Relaxed point defects in Ba2NbN3 (C2/c)

Each is one defect in a periodic cell, named by the atoms that it adds and removes. Nearby atoms may have rearranged, and its site needn't be the most stable one. Unless it was free, the lattice is the bulk crystal's, which may come from another functional.

Nb in place of one N atom (Ba24N35Nb13, charge -4), loosely relaxed in r2SCAN:
72
Lattice="-9.2623 -5.9078 0.0019 -9.2623 5.9078 0.0019 0.3407 0 -13.2737" pbc="T T T"
N -7.594 -4.916 -12.728
N -4.359 1.12 -12.7
N -10.51 0.94 -12.571
Ba -7.328 1.321 -12.344
Ba -10.343 -4.533 -12.176
Ba -13.259 1.283 -12.225
Ba -6.583 -2.428 -11.629
N -3.831 -1.818 -11.58
N -6.951 4.086 -11.584
Ba -13.547 -2.351 -11.33
Ba -10.35 3.558 -11.313
N -10.228 -1.971 -11.151
Nb -16.58 0.012 -11.104
Nb -4.188 0.052 -11.099
Nb -10.302 0.062 -10.818
N -5.895 0.136 -10.13
N -15.094 0.911 -10.075
N -9.039 1.482 -9.99
N -18.239 0.002 -9.949
N -12.055 0.213 -9.839
N -2.863 0.871 -9.824
Nb -8.817 -2.064 -9.628
Nb -7.702 0.209 -9.148
Nb -1.374 -0.041 -8.796
Nb -13.763 0.051 -8.816
Ba -4.361 -2.371 -8.601
Ba -7.649 3.558 -8.599
N -14.085 -1.817 -8.366
Ba -11.315 -2.489 -8.325
N -10.978 4.023 -8.327
Ba -7.605 -4.665 -7.666
Ba -4.729 1.26 -7.686
Ba -10.604 1.228 -7.556
N -7.445 0.967 -7.309
N -10.38 -5.011 -7.164
N -13.614 1.092 -7.214
N -4.641 -1.071 -6.023
N -10.981 -1.067 -5.859
N -7.715 4.773 -5.936
Ba -7.554 -1.302 -5.796
Ba -13.708 -1.346 -5.581
Ba -10.57 4.509 -5.613
N -4.098 1.868 -4.953
N -7.167 -4.08 -4.891
N -10.238 1.79 -4.794
Ba -7.517 2.296 -4.771
Ba -10.517 -3.578 -4.749
Ba -13.763 2.366 -4.744
Nb -4.409 0.017 -4.463
Nb -16.76 -0.021 -4.4
Nb -10.6 -0.054 -4.304
N -9.126 -1.047 -3.328
N -15.301 -0.841 -3.267
N -2.96 -0.817 -3.334
N -6.035 -0.077 -3.332
N -9.141 5.809 -3.284
N -12.199 -0.134 -3.14
Nb -7.729 -0.024 -2.284
Nb -1.526 0.02 -2.184
Nb -13.882 0.014 -2.124
Ba -7.702 -3.551 -1.947
Ba -10.819 2.35 -1.906
Ba -4.517 2.387 -1.905
N -8.121 1.819 -1.816
N -11.109 -4.038 -1.702
N -14.172 1.887 -1.712
Ba -4.608 -1.304 -1.047
Ba -7.74 4.534 -1.013
Ba -10.769 -1.329 -0.798
N -7.471 -1.046 -0.697
N -10.586 4.819 -0.639
N -13.669 -1.05 -0.54

Nb in place of one N atom (Ba24N35Nb13, charge +3, atomic moments summing to 0.6 μB), loosely relaxed in r2SCAN:
72
Lattice="-9.2623 -5.9078 0.0019 -9.2623 5.9078 0.0019 0.3407 0 -13.2737" pbc="T T T"
Ba -1.618 1.023 -12.558
N -10.559 0.843 -12.546
N -4.477 1.15 -12.548
Ba -7.315 1.281 -12.307
Ba -13.263 1.237 -12.197
N -8.354 -4.295 -11.822
Ba -6.389 -2.377 -11.837
N -3.712 -1.776 -11.611
N -7.43 4.246 -11.49
Ba -13.598 -2.291 -11.318
N -10.627 -2.131 -11.28
Ba -10.288 3.446 -11.32
Nb -4.224 -0.002 -11.019
Nb -10.361 -0.093 -10.924
Nb -16.73 0.135 -10.851
Nb -9.127 -3.003 -10.496
N -5.955 -0.182 -10.035
N -15.124 0.832 -9.986
N -8.957 0.992 -9.981
N -11.98 0.2 -9.812
N -2.911 0.745 -9.72
Nb -7.693 -0.227 -9.062
Nb -1.19 0.152 -8.869
N -8.433 -2.091 -8.811
Nb -13.706 0.043 -8.787
Ba -4.027 -2.319 -8.572
Ba -7.564 3.459 -8.481
N -10.524 4.153 -8.507
N -14.018 -1.815 -8.347
Ba -11.252 -2.454 -8.177
Ba -4.726 1.231 -7.686
Ba -10.512 1.273 -7.577
Ba -7.406 -4.449 -7.48
N -7.467 0.728 -7.427
N -10.341 -4.908 -7.209
N -13.55 1.119 -7.217
N -4.68 -1.086 -6.118
N -7.59 4.858 -5.98
N -10.857 -1.054 -5.904
Ba -10.47 4.548 -5.721
Ba -7.564 -1.369 -5.639
Ba -13.735 -1.345 -5.562
N -4.09 1.813 -5.013
N -7.12 -4.049 -4.786
N -10.181 1.8 -4.849
Ba -10.664 -3.566 -4.675
Ba -13.644 2.385 -4.703
Ba -7.519 2.363 -4.653
Nb -4.426 -0.036 -4.537
Nb -16.709 -0.016 -4.38
Nb -10.614 -0.012 -4.332
N -2.993 -0.983 -3.476
N -6.092 -0.119 -3.435
N -9.14 5.76 -3.368
N -9.18 -0.946 -3.254
N -15.328 -0.923 -3.221
N -12.274 -0.007 -3.203
Nb -1.577 -0.087 -2.371
Nb -7.701 0.005 -2.268
Ba -7.78 -3.48 -2.104
Nb -13.948 0.029 -2.106
Ba -4.726 2.377 -1.985
Ba -10.743 2.295 -1.948
N -11.241 -4.164 -1.848
N -8.007 1.868 -1.766
N -14.422 1.831 -1.512
Ba -4.554 -1.375 -1.14
Ba -7.802 4.521 -1.012
Ba -10.86 -1.452 -0.939
N -10.618 4.784 -0.78
N -7.373 -1.027 -0.716
N -13.674 -1.073 -0.569

Nb in place of one N atom (Ba24N35Nb13, charge +1, atomic moments summing to 2.1 μB), loosely relaxed in r2SCAN:
72
Lattice="-9.2623 -5.9078 0.0019 -9.2623 5.9078 0.0019 0.3407 0 -13.2737" pbc="T T T"
N -7.699 -4.85 -12.631
N -10.524 0.831 -12.555
N -4.452 1.104 -12.61
Ba -10.65 -4.708 -12.465
Ba -7.361 1.28 -12.295
Ba -13.318 1.217 -12.216
Ba -6.546 -2.448 -11.807
N -3.832 -1.847 -11.604
N -7.408 4.17 -11.398
Ba -13.578 -2.333 -11.33
N -10.558 -2.131 -11.29
Ba -10.359 3.449 -11.344
Nb -4.23 -0.024 -11.06
Nb -16.805 0.13 -10.979
Nb -10.344 -0.088 -10.906
Nb -9.038 -2.672 -10.134
N -5.946 -0.099 -10.004
N -15.155 0.832 -10.013
N -2.838 0.737 -9.857
N -9.002 1.088 -9.924
N -12.009 0.203 -9.84
Nb -7.695 -0.109 -9.022
Nb -1.183 0.045 -8.893
Nb -13.742 0.052 -8.824
Ba -4.161 -2.328 -8.573
Ba -7.546 3.498 -8.54
N -10.671 4.095 -8.464
N -8.34 -1.953 -8.417
N -14.03 -1.818 -8.365
Ba -11.307 -2.472 -8.141
Ba -4.684 1.214 -7.714
Ba -10.575 1.302 -7.588
Ba -7.418 -4.556 -7.485
N -7.416 0.872 -7.388
N -10.33 -4.905 -7.27
N -13.587 1.12 -7.236
N -4.681 -1.084 -6.1
N -10.899 -1.046 -5.907
N -7.617 4.833 -5.949
Ba -7.57 -1.366 -5.695
Ba -10.509 4.577 -5.699
Ba -13.751 -1.33 -5.564
N -4.075 1.836 -5.03
N -7.127 -4.081 -4.795
N -10.224 1.826 -4.845
Ba -10.639 -3.562 -4.657
Ba -7.539 2.342 -4.695
Ba -13.672 2.382 -4.697
Nb -4.435 -0.006 -4.535
Nb -16.738 -0.031 -4.354
Nb -10.617 -0.009 -4.345
N -3.01 -0.937 -3.462
N -6.09 -0.065 -3.419
N -9.178 -0.953 -3.297
N -9.176 5.758 -3.344
N -15.34 -0.921 -3.211
N -12.252 -0.073 -3.204
Nb -1.604 -0.063 -2.321
Nb -7.724 -0.007 -2.27
Nb -13.922 -0.001 -2.123
Ba -7.738 -3.556 -1.975
N -11.254 -4.125 -1.856
Ba -10.76 2.307 -1.934
Ba -4.714 2.366 -1.942
N -8.065 1.834 -1.755
N -14.288 1.837 -1.614
Ba -4.57 -1.355 -1.103
Ba -10.827 -1.433 -0.935
Ba -7.813 4.609 -0.905
N -7.436 -1.059 -0.719
N -10.702 4.783 -0.741
N -13.678 -1.085 -0.56

Nb in place of one N atom (Ba24N35Nb13, charge +5, atomic moments summing to 0.7 μB), loosely relaxed in r2SCAN:
72
Lattice="-9.2623 -5.9078 0.0019 -9.2623 5.9078 0.0019 0.3407 0 -13.2737" pbc="T T T"
N -4.384 1.118 -12.665
Ba -10.807 -4.545 -12.556
N -10.621 0.746 -12.517
Ba -7.426 1.301 -12.324
Ba -13.318 1.197 -12.21
Ba -6.532 -2.368 -11.79
N -3.9 -1.85 -11.603
N -7.417 4.103 -11.561
N -8.356 -4.303 -11.501
Ba -10.382 3.43 -11.516
Ba -13.83 -2.325 -11.341
Nb -4.242 -0.006 -11.12
N -10.368 -2.165 -10.857
Nb -10.445 -0.159 -10.86
Nb -16.774 -0.054 -10.817
N -5.969 0.14 -10.135
N -15.11 0.652 -10.096
Nb -9.006 -3.234 -9.959
N -9.006 0.834 -9.957
N -12.043 0.139 -9.774
N -2.907 0.657 -9.802
N -7.648 -2.163 -9.057
Nb -1.241 -0.053 -9.091
Nb -7.569 -0.157 -9.05
Nb -13.769 -0.007 -8.784
Ba -4.18 -2.325 -8.566
N -9.649 -4.306 -8.417
Ba -7.63 3.431 -8.388
N -14.108 -1.851 -8.302
N -10.592 4.102 -8.348
Ba -11.477 -2.372 -8.116
Ba -4.698 1.2 -7.692
Ba -10.582 1.298 -7.584
Ba -7.204 -4.536 -7.352
N -7.396 0.746 -7.392
N -13.626 1.118 -7.239
N -4.658 -1.098 -6.064
N -7.689 4.882 -5.951
N -10.874 -1.005 -5.922
Ba -7.503 -1.366 -5.633
Ba -10.532 4.496 -5.614
Ba -13.736 -1.373 -5.505
N -3.899 1.793 -5.105
N -10.256 1.876 -4.847
N -7.18 -4.063 -4.72
Ba -13.644 2.367 -4.663
Ba -7.563 2.36 -4.633
Ba -10.582 -3.468 -4.546
Nb -4.384 -0.002 -4.523
Nb -10.632 0.036 -4.352
Nb -16.753 -0.038 -4.327
N -3.011 -0.975 -3.407
N -6.085 -0.023 -3.444
N -9.177 -0.903 -3.315
N -9.177 5.713 -3.318
N -15.342 -0.97 -3.229
N -12.268 -0.025 -3.189
Nb -7.72 0.036 -2.281
Nb -1.601 -0.042 -2.309
Ba -7.77 -3.468 -2.084
Nb -13.97 0 -2.11
Ba -10.792 2.358 -2
Ba -4.714 2.367 -1.968
N -11.177 -4.067 -1.913
N -8.096 1.876 -1.787
N -14.453 1.795 -1.524
Ba -4.615 -1.371 -1.132
Ba -10.853 -1.368 -0.998
Ba -7.821 4.496 -1.021
N -7.475 -1.004 -0.71
N -10.661 4.879 -0.686
N -13.697 -1.097 -0.57

Nb in place of one N atom (Ba24N35Nb13, charge +7, atomic moments summing to 0.7 μB), loosely relaxed in r2SCAN:
72
Lattice="-9.2623 -5.9078 0.0019 -9.2623 5.9078 0.0019 0.3407 0 -13.2737" pbc="T T T"
Ba -1.567 1.074 -12.6
N -10.628 0.722 -12.537
Ba -13.198 1.214 -12.31
Ba -7.196 1.271 -12.288
N -4.387 1.271 -12.256
N -8.03 -4.155 -12.084
Ba -6.256 -2.305 -11.693
Ba -9.976 3.253 -11.648
N -7.391 4.303 -11.572
Ba -13.753 -2.122 -11.361
N -10.472 -2.218 -11.257
Nb -16.725 0.21 -10.964
N -2.722 -1.039 -10.861
Nb -10.387 -0.204 -10.922
Nb -4.151 0.309 -10.645
Nb -9.062 -3.248 -10.456
N -15.053 0.879 -10.165
N -8.908 0.844 -10.079
N -5.903 -0.213 -9.868
N -11.969 0.087 -9.798
N -9.023 -5.37 -9.715
Nb -1.578 -0.295 -9.348
N -3.035 1.054 -9.16
N -8.295 -2.212 -9.011
Nb -7.69 -0.254 -9.009
Nb -13.745 0.089 -8.838
Ba -7.694 3.59 -8.456
N -14.124 -1.732 -8.369
Ba -4.244 -2.278 -8.322
Ba -11.396 -2.399 -8.237
N -10.706 4.122 -8.242
Ba -10.546 1.252 -7.565
Ba -7.327 -4.519 -7.486
N -7.644 0.713 -7.397
Ba -5.017 1.393 -7.41
N -13.718 1.145 -7.247
N -4.795 -1.068 -6.011
N -7.751 4.9 -6.03
N -10.868 -1.085 -5.908
Ba -13.762 -1.293 -5.552
Ba -10.572 4.412 -5.57
Ba -7.606 -1.381 -5.52
N -4.029 1.799 -4.909
N -7.325 -4.035 -4.816
N -10.257 1.807 -4.82
Ba -13.769 2.367 -4.619
Ba -7.618 2.371 -4.58
Ba -10.659 -3.488 -4.438
Nb -16.835 0.003 -4.402
Nb -4.443 -0.044 -4.442
Nb -10.649 -0.03 -4.336
N -3.069 -1.103 -3.41
N -9.241 5.686 -3.371
N -15.398 -0.85 -3.267
N -6.097 -0.098 -3.318
N -9.224 -0.929 -3.197
N -12.315 -0.091 -3.233
Nb -1.653 -0.158 -2.347
Nb -13.983 0.045 -2.151
Nb -7.73 -0.011 -2.183
Ba -10.802 2.244 -2.003
Ba -4.746 2.413 -2.015
N -11.329 -4.224 -1.853
Ba -7.782 -3.523 -1.876
N -8.031 1.848 -1.708
N -14.337 1.885 -1.576
Ba -4.596 -1.359 -1.147
Ba -7.826 4.492 -1.083
Ba -10.915 -1.483 -0.94
N -10.689 4.717 -0.754
N -13.758 -1.007 -0.574
N -7.331 -1.013 -0.608

Nb in place of one N atom (Ba24N35Nb13, charge -1, atomic moments summing to 2.1 μB), loosely relaxed in r2SCAN:
72
Lattice="-9.2623 -5.9078 0.0019 -9.2623 5.9078 0.0019 0.3407 0 -13.2737" pbc="T T T"
N -7.568 -4.877 -12.692
N -10.759 1.018 -12.683
N -4.569 1.02 -12.546
Ba -7.34 1.354 -12.369
Ba -10.5 -4.584 -12.216
Ba -13.521 1.336 -12.237
Ba -7.417 -2.342 -11.682
N -3.833 -1.892 -11.594
N -10.112 -1.83 -11.576
N -7.025 4.047 -11.62
Ba -13.586 -2.362 -11.366
Ba -10.35 3.526 -11.347
Nb -16.63 -0.027 -11.107
Nb -10.421 0.04 -11.075
Nb -4.32 -0.126 -11.015
N -9.061 1.241 -10.166
N -9.041 -5.857 -10.016
N -15.139 0.68 -9.973
N -12.038 0.146 -9.911
N -2.898 0.753 -9.89
N -5.954 -0.339 -9.822
Nb -7.663 0.496 -8.919
Nb -13.687 -0.074 -8.822
Nb -1.378 -0.039 -8.831
Nb -7.28 -1.889 -8.734
Ba -4.185 -2.5 -8.565
Ba -10.791 -2.41 -8.584
Ba -7.567 3.725 -8.5
N -13.942 -1.932 -8.369
N -10.873 4.021 -8.306
Ba -7.514 -4.735 -7.58
Ba -10.612 1.278 -7.602
Ba -4.5 1.267 -7.611
N -10.43 -4.89 -7.255
N -13.545 0.976 -7.221
N -7.387 1.359 -7.207
N -10.874 -1.059 -5.981
N -4.555 -1.061 -5.971
N -7.737 4.858 -5.954
Ba -7.453 -1.238 -5.713
Ba -13.667 -1.402 -5.601
Ba -10.602 4.558 -5.599
N -10.286 1.836 -4.872
N -3.981 1.834 -4.878
N -7.196 -4.054 -4.832
Ba -10.519 -3.542 -4.775
Ba -13.752 2.344 -4.741
Ba -7.578 2.399 -4.687
Nb -16.777 0.006 -4.378
Nb -10.62 -0.015 -4.407
Nb -4.383 0.007 -4.399
N -9.171 -0.938 -3.354
N -15.338 -0.9 -3.299
N -2.997 -0.907 -3.259
N -12.271 -0.103 -3.285
N -6.073 -0.013 -3.331
N -9.175 5.83 -3.285
Nb -7.761 0.014 -2.279
Nb -13.928 0.007 -2.186
Nb -1.571 0.02 -2.18
Ba -7.729 -3.536 -1.989
Ba -10.881 2.375 -1.923
Ba -4.614 2.37 -1.943
N -8.173 1.835 -1.755
N -11.216 -4.056 -1.673
N -14.275 1.861 -1.725
Ba -10.862 -1.34 -1
Ba -4.665 -1.336 -0.998
Ba -7.765 4.56 -1.023
N -7.51 -1.047 -0.72
N -13.73 -1.072 -0.621
N -10.595 4.863 -0.62

Nb in place of one Ba atom (Ba23N36Nb13, charge +3), loosely relaxed in r2SCAN:
72
Lattice="-9.2623 -5.9078 0.0019 -9.2623 5.9078 0.0019 0.3407 0 -13.2737" pbc="T T T"
N -10.569 0.981 -12.656
N -7.317 -4.757 -12.501
N -4.422 1.045 -12.546
Ba -10.661 -4.596 -12.384
Ba -13.678 1.387 -12.326
Ba -7.429 1.327 -12.2
N -10.469 -1.925 -11.544
N -3.87 -1.828 -11.489
Ba -10.492 3.497 -11.459
Ba -7.628 -2.307 -11.395
N -6.977 4.149 -11.422
Ba -13.542 -2.328 -11.338
Nb -10.659 -0.071 -11.076
Nb -16.753 0.018 -10.954
Nb -4.307 -0.034 -10.978
N -0.133 -0.108 -10.523
N -12.418 0.225 -10.088
N -6.036 -0.048 -9.917
N -9.109 0.404 -9.87
N -2.939 0.838 -9.72
N -15.865 0.757 -9.173
Nb -1.289 0.009 -8.98
Nb -7.62 -0.276 -8.788
Nb -13.911 0.03 -8.725
Ba -4.345 -2.365 -8.527
Ba -10.863 -2.33 -8.527
Ba -7.532 3.61 -8.466
N -10.836 4.125 -8.396
N -13.993 -1.833 -8.291
N -7.821 -2.287 -8.247
Nb -7.778 -4.187 -7.722
Ba -10.626 1.314 -7.657
N -9.673 -4.693 -7.609
Ba -4.687 1.304 -7.611
N -7.447 0.862 -7.302
N -13.319 0.994 -7.223
N -4.592 -1.075 -6.006
N -10.72 -1.049 -6.012
N -7.737 4.572 -5.957
N -7.211 -4.099 -5.827
Ba -10.552 4.504 -5.658
Ba -13.633 -1.376 -5.579
Ba -7.445 -1.378 -5.536
N -4.005 1.819 -4.952
N -10.284 1.892 -4.902
Ba -13.611 2.309 -4.817
Ba -10.6 -3.497 -4.706
Nb -16.789 0.082 -4.749
Ba -7.562 2.254 -4.671
Nb -10.559 0.025 -4.439
Nb -4.353 -0.017 -4.425
N -9.117 -5.749 -3.579
N -15.351 -0.428 -3.499
N -2.892 -0.897 -3.371
N -9.089 -0.769 -3.319
N -12.198 -0.148 -3.322
N -5.99 -0.129 -3.262
Nb -1.458 0.038 -2.331
Nb -13.871 0.099 -2.257
Nb -7.655 0.014 -2.147
Ba -4.621 2.333 -1.901
Ba -10.751 2.365 -1.931
N -11.161 -4.062 -1.818
Ba -7.627 -3.595 -1.807
N -14.12 1.945 -1.741
N -7.927 1.878 -1.682
Ba -10.822 -1.336 -1.05
Ba -4.55 -1.301 -1.002
Ba -7.618 4.611 -0.979
N -10.459 4.885 -0.76
N -13.858 -1.027 -0.712
N -7.55 -1.082 -0.573

Nb in place of one Ba atom (Ba23N36Nb13, charge +2, atomic moments summing to 0.7 μB), loosely relaxed in r2SCAN:
72
Lattice="-9.2623 -5.9078 0.0019 -9.2623 5.9078 0.0019 0.3407 0 -13.2737" pbc="T T T"
N -10.608 0.989 -12.669
N -4.426 1.048 -12.572
N -7.316 -4.758 -12.503
Ba -10.65 -4.596 -12.374
Ba -13.653 1.375 -12.327
Ba -7.406 1.327 -12.183
N -10.435 -1.923 -11.547
N -3.878 -1.842 -11.5
Ba -7.602 -2.302 -11.371
Ba -10.497 3.5 -11.433
N -6.979 4.14 -11.425
Ba -13.526 -2.333 -11.322
Nb -10.644 -0.066 -11.08
Nb -16.741 0.017 -10.951
Nb -4.305 -0.036 -10.997
N -0.122 -0.088 -10.506
N -12.394 0.212 -10.074
N -6.025 -0.033 -9.926
N -9.086 0.466 -9.915
N -2.936 0.834 -9.751
N -15.853 0.772 -9.184
Nb -1.293 0.016 -8.963
Nb -7.624 -0.257 -8.788
Nb -13.913 0.03 -8.73
Ba -4.412 -2.364 -8.52
Ba -10.795 -2.342 -8.506
Ba -7.544 3.601 -8.472
N -10.854 4.119 -8.394
N -14.018 -1.832 -8.292
N -7.781 -2.269 -8.247
Nb -7.765 -4.194 -7.698
Ba -10.649 1.317 -7.671
N -9.673 -4.725 -7.574
Ba -4.674 1.31 -7.635
N -7.449 0.876 -7.288
N -13.329 1 -7.223
N -10.733 -1.053 -6.006
N -4.593 -1.076 -6.005
N -7.749 4.578 -5.96
N -7.202 -4.104 -5.792
Ba -10.561 4.51 -5.673
Ba -13.627 -1.391 -5.59
Ba -7.443 -1.371 -5.543
N -3.999 1.817 -4.951
N -10.294 1.894 -4.909
Ba -13.608 2.316 -4.812
Ba -10.593 -3.511 -4.732
Nb -16.785 0.069 -4.735
Ba -7.56 2.256 -4.685
Nb -10.566 0.03 -4.44
Nb -4.357 -0.015 -4.426
N -9.118 -5.758 -3.57
N -15.351 -0.495 -3.497
N -2.898 -0.895 -3.366
N -9.094 -0.763 -3.32
N -12.209 -0.133 -3.328
N -5.994 -0.118 -3.263
Nb -1.461 0.039 -2.327
Nb -13.885 0.089 -2.264
Nb -7.661 0.021 -2.15
Ba -4.622 2.33 -1.9
Ba -10.746 2.364 -1.919
N -11.155 -4.058 -1.818
Ba -7.655 -3.598 -1.789
N -14.172 1.934 -1.765
N -7.947 1.884 -1.687
Ba -10.825 -1.332 -1.049
Ba -4.56 -1.312 -1.004
Ba -7.619 4.611 -0.973
N -10.453 4.883 -0.758
N -13.846 -1.032 -0.714
N -7.554 -1.081 -0.582
